Relaxed point defects in Mg2SiO4 (Imma)

Each is one defect in a periodic cell, named by the atoms that it adds and removes. Nearby atoms may have rearranged, and its site needn't be the most stable one. Unless it was free, the lattice is the bulk crystal's, which may come from another functional.

Na in place of one Mg atom (Mg31NaO64Si16, charge +1), loosely relaxed in r2SCAN:
112
Lattice="-5.7005 0 -8.248 -5.7005 0 8.248 0 11.4393 0" pbc="T T T"
Mg -5.893 2.927 -7.966
O -5.666 8.641 -6.539
O -5.664 0.125 -6.059
O -5.714 5.629 -6.148
Mg -4.292 10.034 -6.076
O -5.698 2.876 -5.919
Si -5.679 1.394 -5.056
Si -5.709 4.37 -5.086
O -7.058 1.448 -4.181
O -4.31 1.419 -4.158
O -7.073 4.334 -4.178
O -4.342 4.315 -4.189
Mg -2.868 5.708 -4.132
O -7.081 7.136 -4.066
O -4.359 7.126 -4.085
O -7.04 10.028 -4.089
O -4.305 10.023 -4.037
Mg -2.81 11.424 -4.049
Mg -8.552 8.587 -3.919
Mg -2.849 8.555 -3.896
Si -5.715 7.094 -3.163
Si -5.687 10.072 -3.169
O -8.562 2.853 -2.301
O -2.84 2.858 -2.32
O -5.727 8.584 -2.331
O -8.433 11.379 -2.154
Mg -7.083 1.498 -2.109
Mg -1.435 4.248 -2.063
Mg -7.131 4.277 -2.065
Mg -4.278 4.267 -2.065
O -5.719 5.838 -2.106
O -5.685 11.337 -2.12
Mg -1.423 1.431 -2.016
Mg -4.262 1.475 -2.049
O -2.873 5.808 -2.042
O -8.578 5.87 -2.002
O -2.852 11.316 -2
O -5.697 2.883 -1.8
O -2.902 8.538 -1.826
O -8.623 8.682 -1.718
Si -8.326 10.189 -1.083
Si -2.893 7.059 -0.984
Si -2.899 10.024 -0.985
Si -8.583 7.125 -0.944
Mg -5.676 8.557 -0.233
O -7.216 7.145 -0.057
O -4.241 7.102 -0.063
O -1.537 7.075 -0.064
O -9.965 7.172 -0.07
O -1.597 9.896 -0.056
O -4.248 10.01 -0.069
O -7.08 10.056 -0.082
O -9.605 0.763 -0.006
Mg -5.734 5.719 -0.001
Mg -0.021 5.719 -0.002
O -9.605 10.671 0.006
Mg -5.618 11.438 -0.001
Na -0.211 11.438 -0.002
O -7.081 1.381 0.079
O -4.248 1.426 0.066
O -1.597 1.541 0.053
O -9.965 4.264 0.067
O -7.216 4.292 0.054
O -4.242 4.335 0.06
O -1.538 4.363 0.061
Mg -5.676 2.88 0.23
Si -8.583 4.312 0.941
Si -2.899 1.414 0.982
Si -2.894 4.379 0.981
Si -8.326 1.246 1.08
O -8.624 2.754 1.714
O -2.902 2.9 1.824
O -5.696 8.555 1.797
O -2.851 0.122 1.997
O -8.578 5.566 1.999
O -2.873 5.63 2.039
Mg -9.986 7.196 2.044
Mg -4.261 9.962 2.046
Mg -1.422 10.007 2.013
O -5.685 0.1 2.117
O -5.719 5.6 2.103
Mg -7.131 7.161 2.062
Mg -4.277 7.17 2.062
Mg -1.436 7.189 2.06
Mg -7.082 9.939 2.106
O -8.432 0.057 2.152
O -5.727 2.854 2.328
O -8.562 8.584 2.298
O -2.839 8.58 2.317
Si -5.687 1.365 3.165
Si -5.715 4.343 3.16
Mg -8.552 2.85 3.916
Mg -2.849 2.882 3.893
Mg -2.809 0.013 4.046
O -4.305 1.414 4.033
O -7.04 1.41 4.086
O -7.081 4.302 4.063
O -4.359 4.312 4.082
Mg -2.868 5.729 4.129
O -7.073 7.103 4.175
O -4.342 7.122 4.187
O -7.058 9.989 4.178
O -4.31 10.019 4.155
Si -5.709 7.068 5.083
Si -5.679 10.043 5.052
O -5.698 8.562 5.916
Mg -4.292 1.404 6.071
O -5.714 5.808 6.145
O -5.664 11.312 6.056
Mg -4.286 4.241 6.2
O -5.666 2.795 6.536
Mg -5.892 8.512 7.964

Na in place of one Mg atom (Mg31NaO64Si16, atomic moments summing to 0.8 μB), relaxed in r2SCAN:
112
Lattice="-5.7005 0 -8.248 -5.7005 0 8.248 0 11.4393 0" pbc="T T T"
Mg -5.7 0.022 -8.238
Mg -5.7 5.695 -8.238
Na -5.712 2.859 -7.878
O -5.7 8.578 -6.457
O -5.697 0.129 -6.136
O -5.697 5.588 -6.136
O -5.697 2.859 -5.766
Si -5.697 1.365 -5.044
Si -5.697 4.353 -5.044
O -7.072 1.375 -4.15
O -4.322 1.377 -4.147
O -7.072 4.342 -4.149
O -4.322 4.34 -4.147
Mg -8.541 5.73 -4.134
Mg -2.856 5.728 -4.132
O -7.059 7.129 -4.072
O -4.34 7.128 -4.071
O -7.059 10.027 -4.072
O -4.34 10.028 -4.072
Mg -8.541 11.426 -4.134
Mg -2.856 11.428 -4.132
Mg -8.544 8.578 -3.888
Mg -2.856 8.578 -3.888
Si -5.7 7.091 -3.161
Si -5.7 10.065 -3.161
O -8.554 2.858 -2.329
O -2.842 2.859 -2.322
O -5.699 8.578 -2.329
Mg -9.919 1.395 -2.068
Mg -4.283 1.449 -2.054
Mg -7.117 1.452 -2.059
Mg -9.919 4.321 -2.067
Mg -7.117 4.265 -2.059
Mg -4.283 4.268 -2.054
O -5.7 5.836 -2.101
O -5.7 11.32 -2.101
Mg -1.483 1.39 -2.048
Mg -1.483 4.327 -2.047
O -8.53 5.851 -2.039
O -2.87 5.85 -2.036
O -8.531 11.306 -2.039
O -2.871 11.306 -2.036
O -5.698 2.859 -1.803
O -8.546 8.578 -1.795
O -2.855 8.578 -1.793
Si -8.55 7.093 -0.964
Si -2.85 7.093 -0.962
Si -8.55 10.064 -0.964
Si -2.851 10.063 -0.962
Mg -5.7 8.578 -0.236
O -9.918 7.129 -0.066
O -7.188 7.121 -0.056
O -4.213 7.121 -0.054
O -1.482 7.13 -0.066
O -9.918 10.028 -0.067
O -7.188 10.035 -0.056
O -4.213 10.035 -0.055
O -1.482 10.027 -0.066
O -9.851 1.328 -0.029
O -1.556 1.32 -0.019
O -9.851 4.389 -0.029
O -1.556 4.397 -0.018
Mg -5.702 5.723 0.003
Mg -5.702 11.434 0.003
O -7.161 1.404 0.058
O -4.243 1.403 0.064
O -7.161 4.312 0.058
O -4.243 4.313 0.064
Mg -5.7 2.859 0.235
Si -8.544 1.363 0.935
Si -2.861 1.359 0.942
Si -8.544 4.354 0.935
Si -2.861 4.358 0.942
O -8.578 2.859 1.761
O -2.826 2.858 1.765
O -5.701 8.578 1.794
O -8.546 0.119 2.016
O -2.857 0.114 2.021
O -8.546 5.598 2.016
O -2.858 5.603 2.021
O -5.702 0.107 2.115
O -5.702 5.61 2.115
Mg -9.978 7.176 2.056
Mg -7.127 7.179 2.061
Mg -4.274 7.179 2.062
Mg -1.423 7.176 2.056
Mg -9.978 9.981 2.056
Mg -7.127 9.977 2.061
Mg -4.274 9.977 2.062
Mg -1.423 9.981 2.056
O -5.702 2.858 2.341
O -8.551 8.578 2.329
O -2.849 8.578 2.33
Si -5.699 1.368 3.164
Si -5.699 4.349 3.164
Mg -8.568 2.858 3.883
Mg -2.823 2.858 3.881
O -7.058 1.408 4.082
O -4.335 1.408 4.075
O -7.058 4.308 4.082
O -4.335 4.309 4.075
O -7.066 7.12 4.182
O -4.335 7.12 4.183
O -7.066 10.036 4.182
O -4.335 10.036 4.183
Si -5.701 7.089 5.084
Si -5.701 10.067 5.084
O -5.701 8.578 5.911
O -5.701 5.821 6.134
O -5.702 11.335 6.133
O -5.704 2.858 6.282
Mg -5.7 8.578 8.009

Na in place of one Mg atom (Mg63NaO128Si32, charge -1), relaxed in r2SCAN:
224
Lattice="11.401 0 -8.248 -11.401 0 -8.248 0 11.4393 -8.248" pbc="T T T"
O -1.364 7.122 -20.561
O 1.365 7.122 -20.559
O -4.332 10.036 -20.557
O -1.364 10.035 -20.56
O 1.365 10.034 -20.562
O 4.34 10.036 -20.565
Mg -2.851 11.436 -20.62
Mg -2.849 8.578 -20.385
Mg 2.853 8.579 -20.39
Si 0 7.085 -19.651
Si 0.001 10.067 -19.654
O -0.005 8.579 -18.833
O -0.009 5.81 -18.617
O -5.69 11.334 -18.59
O 0.002 11.332 -18.604
O 5.703 11.335 -18.606
O -2.856 5.831 -18.519
O 2.872 5.818 -18.545
O -2.861 11.334 -18.526
O 2.86 11.338 -18.524
O 0.003 2.861 -18.286
O -2.858 8.578 -18.295
O 2.883 8.592 -18.32
Si -2.848 7.089 -17.459
Si 2.843 7.091 -17.497
Si -8.551 10.067 -17.462
Si -2.857 10.072 -17.471
Si 2.863 10.07 -17.472
Si 8.549 10.071 -17.459
O 1.451 7.128 -16.689
Mg -5.701 8.578 -16.731
Mg 0.009 8.579 -16.718
Mg 5.692 8.578 -16.731
O -4.217 7.124 -16.559
O -1.487 7.119 -16.559
O 4.202 7.12 -16.573
O -9.915 10.034 -16.554
O -7.187 10.035 -16.556
O -4.218 10.036 -16.559
O 1.501 10.042 -16.574
O 4.229 10.047 -16.57
O 7.185 10.039 -16.557
O 9.912 10.037 -16.551
O -1.497 10.057 -16.579
O -1.495 4.311 -16.453
O 4.228 4.29 -16.462
Mg 0.019 5.726 -16.469
Mg 5.688 5.718 -16.49
Mg -5.699 11.437 -16.496
Mg 0.009 11.429 -16.486
O -1.484 1.403 -16.432
O -4.216 4.317 -16.435
O 1.505 4.307 -16.437
Mg 0.004 2.868 -16.253
Si 2.875 4.328 -15.534
Si -2.847 4.358 -15.532
O 2.859 2.83 -14.71
O -2.85 2.864 -14.701
O -5.701 8.578 -14.703
O 5.709 8.584 -14.711
O -0.071 8.674 -14.735
O -2.849 0.11 -14.476
O 2.851 0.092 -14.478
O 2.951 5.525 -14.457
O -2.862 5.615 -14.476
O -0.001 0.092 -14.389
O -0.1 5.525 -14.412
O -5.7 5.613 -14.393
O 5.713 5.615 -14.392
Na 1.426 7.123 -14.435
Mg -9.976 7.177 -14.434
Mg -7.122 7.178 -14.436
Mg -4.263 7.18 -14.437
Mg -1.377 7.207 -14.42
Mg 4.228 7.207 -14.449
Mg 7.113 7.18 -14.431
Mg 9.973 7.178 -14.431
Mg 1.425 9.917 -14.434
Mg -9.976 9.974 -14.434
Mg -7.125 9.976 -14.436
Mg -4.278 9.976 -14.432
Mg -1.444 10.008 -14.441
Mg 4.294 10.008 -14.427
Mg 7.129 9.976 -14.436
Mg 9.975 9.976 -14.432
O -0.008 2.83 -14.158
O -5.697 2.86 -14.167
O 5.7 2.864 -14.167
O -8.55 8.575 -14.167
O -2.858 8.584 -14.157
O 8.551 8.578 -14.165
O 2.922 8.674 -14.133
Si -5.7 1.371 -13.337
Si -0.001 1.351 -13.333
Si 5.698 1.374 -13.339
Si -0.025 4.328 -13.334
Si -5.697 4.352 -13.34
Si 5.697 4.358 -13.336
Mg -2.852 2.856 -12.601
Mg 2.846 2.867 -12.614
Mg 2.852 0 -12.371
O -4.336 1.403 -12.433
O -1.365 1.39 -12.426
O 1.365 1.394 -12.432
O 4.334 1.404 -12.435
O -7.063 4.313 -12.439
O -4.336 4.316 -12.432
O -1.378 4.29 -12.406
O 1.346 4.307 -12.431
O 4.345 4.311 -12.415
O 7.066 4.318 -12.433
Mg -8.547 5.717 -12.375
Mg -2.836 5.718 -12.378
Mg 2.831 5.726 -12.399
Mg 8.55 5.72 -12.37
Mg 2.841 11.429 -12.381
O -7.057 7.123 -12.318
O -4.329 7.12 -12.311
O -1.351 7.12 -12.294
O 4.337 7.119 -12.309
O 7.067 7.124 -12.308
O -4.334 10.039 -12.311
O -1.379 10.047 -12.298
O 1.35 10.042 -12.294
O 4.347 10.057 -12.289
O 1.4 7.127 -12.18
Mg -2.841 8.578 -12.137
Mg 2.842 8.579 -12.15
Si -5.694 7.088 -11.41
Si 0.008 7.091 -11.371
Si 5.698 7.089 -11.408
Si -5.699 10.071 -11.409
Si -0.013 10.071 -11.396
Si 5.707 10.072 -11.397
O -8.55 2.854 -10.582
O -2.854 2.854 -10.57
O 2.847 2.861 -10.582
O 8.551 2.861 -10.579
O -5.694 8.58 -10.582
O 5.708 8.578 -10.573
O -0.032 8.592 -10.548
O -5.697 5.826 -10.356
Mg -9.979 1.458 -10.309
Mg -7.124 1.454 -10.314
Mg -4.275 1.459 -10.31
Mg -1.426 1.454 -10.306
Mg 1.428 1.458 -10.311
Mg 4.273 1.465 -10.313
Mg 7.126 1.464 -10.31
Mg 9.979 1.465 -10.307
Mg -9.971 4.264 -10.306
Mg -7.123 4.254 -10.318
Mg -4.275 4.26 -10.31
Mg -1.428 4.254 -10.301
Mg 1.42 4.264 -10.314
Mg 4.273 4.264 -10.314
Mg 7.126 4.262 -10.31
Mg 9.978 4.264 -10.306
O -2.853 5.826 -10.264
O -0.022 5.818 -10.323
O 2.86 5.81 -10.25
O 5.707 5.831 -10.349
O -2.852 11.335 -10.262
O -0.009 11.338 -10.344
O 2.849 11.332 -10.264
O -5.697 2.854 -10.05
O 0 2.854 -10.038
O 5.701 2.861 -10.041
O -2.856 8.58 -10.038
O 2.856 8.579 -10.035
Si -2.856 7.088 -9.21
Si 2.85 7.085 -9.216
Mg -0.002 8.579 -8.478
Mg 5.703 0.004 -8.253
O -4.221 7.121 -8.309
O -1.493 7.123 -8.302
O 1.486 7.122 -8.308
O 4.214 7.122 -8.307
O -9.915 1.394 -8.188
O -7.185 1.39 -8.193
O -4.214 1.403 -8.187
O -1.486 1.404 -8.185
O 1.487 1.407 -8.193
O 4.216 1.409 -8.19
O 7.19 1.407 -8.187
O -4.214 4.316 -8.188
O -1.487 4.313 -8.181
O 1.484 4.316 -8.183
O 4.217 4.316 -8.184
Mg -0.003 5.717 -8.245
Mg 5.702 5.72 -8.249
Mg -5.699 2.856 -8.018
Mg 0.002 2.856 -8.011
Mg 5.702 2.863 -8.014
Si -8.549 1.351 -7.287
Si -2.851 1.371 -7.282
Si 2.849 1.373 -7.285
Si 8.553 1.374 -7.28
Si -2.853 4.352 -7.28
Si 2.85 4.351 -7.284
O -2.853 2.86 -6.453
O 2.851 2.864 -6.455
O -0.001 8.575 -6.452
O -2.86 0.115 -6.224
O 2.851 0.126 -6.227
O -2.85 5.613 -6.227
O 2.851 5.613 -6.23
O -5.701 0.11 -6.144
O 0 0.126 -6.145
O 5.71 0.115 -6.148
O 0 5.613 -6.142
O -0.001 2.864 -5.917
Si 0.001 1.373 -5.086
Si 0 4.351 -5.088
Mg -2.851 2.863 -4.358
Mg 2.849 2.856 -4.361
O -4.339 1.407 -4.185
O -1.366 1.409 -4.182
O 1.364 1.408 -4.179
O 4.337 1.404 -4.186
O -1.367 4.316 -4.188
O 1.367 4.316 -4.189
Mg -2.853 0.005 -4.118
Mg -0.001 0 0
